Relaxed point defects in ZnO (P63mc)

Each is one defect in a periodic cell, named by the atoms that it adds and removes. Nearby atoms may have rearranged, and its site needn't be the most stable one. Unless it was free, the lattice is the bulk crystal's, which may come from another functional.

One interstitial Au atom (AuO36Zn36, charge +3), loosely relaxed in r2SCAN:
73
Lattice="9.706 0 0 4.853 8.4057 0 0 0 10.4218" pbc="T T T"
Zn 3.211 1.765 0.044
Zn 6.501 1.756 0.039
Zn 4.864 4.487 0.003
Zn 9.709 7.479 0.015
Zn 9.707 2.233 0.113
Au 4.863 8.225 0.861
O 8.053 4.787 1.948
O 11.363 4.786 1.948
O 3.205 1.856 1.988
O 6.5 1.85 1.985
O 4.859 4.667 1.97
O 9.709 7.523 1.974
O 9.703 2.106 2.093
O 6.272 7.585 2.185
O 13.155 7.578 2.17
Zn 8.047 6.641 2.541
Zn 11.369 6.641 2.541
Zn 4.85 0.989 2.624
Zn 3.21 3.736 2.553
Zn 6.502 3.729 2.552
Zn 9.707 3.991 2.661
Zn 1.612 1.14 2.813
Zn 8.089 1.13 2.807
Zn 4.858 6.321 2.952
O 3.217 3.719 4.516
O 6.506 3.711 4.517
O 8.052 6.608 4.519
O 11.381 6.611 4.515
O 4.859 1.009 4.583
O 9.716 3.844 4.607
O 1.599 0.996 4.737
O 8.122 0.992 4.731
O 4.863 6.498 4.885
Zn 8.051 4.728 5.142
Zn 11.38 4.733 5.145
Zn 9.717 7.523 5.066
Zn 4.863 4.498 5.177
Zn 3.264 1.909 5.279
Zn 6.459 1.901 5.282
Zn 9.711 2.013 5.27
Zn 6.51 7.537 5.264
Zn 12.923 7.536 5.272
O 9.71 7.514 7.041
O 4.856 4.44 7.124
O 8.054 4.63 7.115
O 11.361 4.631 7.117
O 3.214 1.813 7.258
O 6.496 1.809 7.26
O 9.702 1.901 7.26
O 12.923 7.449 7.327
O 6.495 7.454 7.323
Zn 4.856 6.332 7.394
Zn 9.707 3.795 7.747
Zn 8.231 6.464 7.652
Zn 11.188 6.466 7.662
Zn 4.852 0.909 7.826
Zn 1.581 0.967 7.767
Zn 8.123 0.961 7.791
Zn 3.21 3.686 7.856
Zn 6.498 3.682 7.854
O 4.867 6.194 9.45
Zn 6.497 7.196 9.539
Zn 12.936 7.18 9.561
O 9.708 3.884 9.712
O 8.208 6.492 9.669
O 11.216 6.496 9.677
O 4.851 0.919 9.799
O 3.184 3.62 9.826
O 6.534 3.612 9.824
O 1.437 0.769 9.976
O 8.271 0.769 9.966
Zn 8.056 4.695 10.413
Zn 11.362 4.694 10.414

One interstitial Au atom (AuO36Zn36, charge +1), loosely relaxed in r2SCAN:
73
Lattice="9.706 0 0 4.853 8.4057 0 0 0 10.4218" pbc="T T T"
Zn 11.35 4.678 0
O 10.065 2.084 1.802
O 12.957 7.036 1.795
Au 8.988 0.41 1.926
O 3.265 1.911 1.95
O 6.322 1.964 1.951
O 4.856 4.635 1.952
O 8.122 4.655 1.979
O 11.33 4.677 1.964
O 6.587 7.423 1.972
O 9.747 7.475 1.978
Zn 1.785 0.897 2.636
Zn 4.76 0.908 2.566
Zn 3.227 3.76 2.585
Zn 6.47 3.836 2.574
Zn 9.736 3.791 2.634
Zn 4.991 6.422 2.641
Zn 8.175 6.501 2.617
Zn 11.301 6.502 2.627
Zn 7.343 1.343 3.333
O 1.657 0.931 4.586
O 4.923 0.958 4.56
O 3.262 3.743 4.563
O 6.497 3.704 4.569
O 9.724 3.727 4.591
O 4.897 6.539 4.59
O 8.142 6.529 4.58
O 11.363 6.566 4.585
O 8.021 0.993 4.992
Zn 3.268 1.887 5.201
Zn 4.868 4.671 5.21
Zn 8.107 4.669 5.22
Zn 11.355 4.681 5.191
Zn 6.531 7.464 5.206
Zn 9.739 7.491 5.217
Zn 9.788 1.884 5.261
Zn 12.993 7.426 5.264
Zn 6.278 2.01 5.538
O 11.36 4.66 7.147
O 3.283 1.867 7.163
O 9.759 1.875 7.223
O 4.889 4.645 7.171
O 8.092 4.666 7.177
O 12.972 7.433 7.226
O 6.519 7.459 7.161
O 9.715 7.483 7.174
O 6.445 1.891 7.407
Zn 1.673 0.912 7.775
Zn 8.122 0.92 7.752
Zn 3.257 3.731 7.808
Zn 9.731 3.765 7.768
Zn 4.915 6.517 7.775
Zn 8.118 6.524 7.824
Zn 11.314 6.516 7.768
Zn 4.82 0.893 7.91
Zn 6.498 3.793 7.916
O 1.686 0.914 9.741
O 8.134 0.924 9.732
O 9.732 3.8 9.729
O 4.934 6.517 9.741
O 11.298 6.516 9.729
O 3.254 3.748 9.776
O 8.122 6.533 9.787
O 4.878 0.925 9.858
O 6.508 3.736 9.865
Zn 9.79 1.933 10.202
Zn 12.954 7.388 10.193
Zn 6.535 1.84 10.389
Zn 3.259 1.89 10.407
Zn 4.869 4.672 10.41
Zn 8.131 4.681 10.421
Zn 6.517 7.473 10.408
Zn 9.73 7.457 10.42

One interstitial Au atom (AuO36Zn36, charge +2, atomic moments summing to 0.9 μB), loosely relaxed in r2SCAN:
73
Lattice="9.706 0 0 4.853 8.4057 0 0 0 10.4218" pbc="T T T"
Zn 9.708 1.864 0.014
Zn 4.864 4.643 0.022
Zn 9.711 7.478 0.003
Au 4.842 7.382 0.949
O 3.208 1.83 1.955
O 6.499 1.824 1.957
O 9.704 1.877 1.992
O 4.859 4.642 2.025
O 8.079 4.7 1.957
O 11.338 4.703 1.959
O 9.703 7.451 1.97
O 6.32 7.44 2.508
O 13.091 7.435 2.515
Zn 4.851 0.934 2.559
Zn 3.205 3.695 2.559
Zn 6.508 3.689 2.559
Zn 9.709 3.775 2.551
Zn 8.078 6.533 2.609
Zn 11.327 6.537 2.611
Zn 1.614 0.996 2.698
Zn 8.091 0.989 2.699
Zn 4.852 6.177 3.208
O 4.858 0.984 4.521
O 3.243 3.774 4.53
O 6.48 3.768 4.53
O 9.714 3.796 4.515
O 8.095 6.558 4.595
O 11.326 6.56 4.598
O 1.635 1.008 4.668
O 8.084 1 4.672
O 4.864 6.521 5.093
Zn 9.71 7.54 5.124
Zn 3.283 1.926 5.202
Zn 6.439 1.919 5.201
Zn 9.712 1.965 5.173
Zn 8.097 4.673 5.177
Zn 11.333 4.674 5.176
Zn 6.561 7.565 5.245
Zn 12.871 7.555 5.244
Zn 4.864 4.485 5.322
O 9.707 1.934 7.132
O 8.088 4.629 7.149
O 11.33 4.627 7.148
O 9.708 7.543 7.094
O 3.289 1.929 7.162
O 6.422 1.927 7.162
O 4.857 4.598 7.25
O 6.553 7.537 7.312
O 12.873 7.524 7.317
Zn 4.868 6.515 7.373
Zn 1.634 1.101 7.674
Zn 8.076 1.096 7.669
Zn 8.213 6.472 7.669
Zn 11.196 6.468 7.671
Zn 4.854 0.96 7.821
Zn 9.707 3.753 7.84
Zn 6.489 3.747 7.882
Zn 3.222 3.75 7.88
O 4.87 6.467 9.476
Zn 12.8 7.525 9.535
Zn 6.626 7.546 9.563
O 1.629 1.033 9.688
O 8.088 1.017 9.684
O 8.174 6.494 9.691
O 11.244 6.488 9.693
O 4.859 0.927 9.791
O 6.48 3.749 9.841
O 9.712 3.725 9.798
O 3.245 3.756 9.84
Zn 3.254 1.877 10.411
Zn 6.471 1.869 10.413
Zn 8.111 4.672 10.415
Zn 11.318 4.667 10.419
